Relaxed crystal structures

Rb2PtBr6 (Fm-3m), relaxed in r2SCAN+rVV10:
{"group": "Fm-3m", "cell": {"a": 10.349}, "sites": [["Rb", "8c", 0.25, 0.25, 0.25], ["Pt", "4a", 0, 0, 0], ["Br", "24e", 0.2399, 0, 0]]}

Rb2NiBr6 (Fm-3m), relaxed in r2SCAN+rVV10:
{"group": "Fm-3m", "cell": {"a": 10.173}, "sites": [["Rb", "8c", 0.25, 0.25, 0.25], ["Ni", "4a", 0, 0, 0], ["Br", "24e", 0.2356, 0, 0]]}

Rb2GeBr6 (Fm-3m), relaxed in r2SCAN+rVV10:
{"group": "Fm-3m", "cell": {"a": 10.382}, "sites": [["Rb", "8c", 0.25, 0.25, 0.25], ["Ge", "4a", 0, 0, 0], ["Br", "24e", 0.2399, 0, 0]]}

Rb2TiBr6 (Fm-3m), relaxed in r2SCAN+rVV10:
{"group": "Fm-3m", "cell": {"a": 10.392}, "sites": [["Rb", "8c", 0.25, 0.25, 0.25], ["Ti", "4a", 0, 0, 0], ["Br", "24e", 0.2417, 0, 0]]}

Rb2NiBr6 (P21/m), relaxed in r2SCAN+rVV10:
{"group": "P2_1/m", "cell": {"a": 7.185, "b": 6.151, "c": 13.843, "beta": 91.2}, "sites": [["Ni", "2a", 0, 0, 0], ["Rb", "2e", 0.5207, 0.25, 0.1633], ["Rb", "2e", 1.0028, 0.25, 0.7038], ["Br", "2e", 0.0256, 0.25, 0.1487], ["Br", "2e", 0.2389, 0.25, 0.9238], ["Br", "2e", 0.7514, 0.25, 0.9353], ["Br", "2e", 0.5039, 0.25, 0.6966], ["Br", "2e", 0.6651, 0.25, 0.5293], ["Br", "2e", 0.8408, 0.25, 0.3733]]}

Rb2NiBr6 (P2/m), relaxed in r2SCAN+rVV10:
{"group": "P2/m", "cell": {"a": 5.214, "b": 5.095, "c": 11.165, "beta": 91.61}, "sites": [["Ni", "1a", 0, 0, 0], ["Br", "1b", 0, 0.5, 0], ["Br", "1d", 0.5, 0, 0], ["Br", "2m", 0.0313, 0, 0.2245], ["Br", "2m", 0.6587, 0, 0.4229], ["Rb", "2n", 0.5151, 0.5, 0.2132]]}
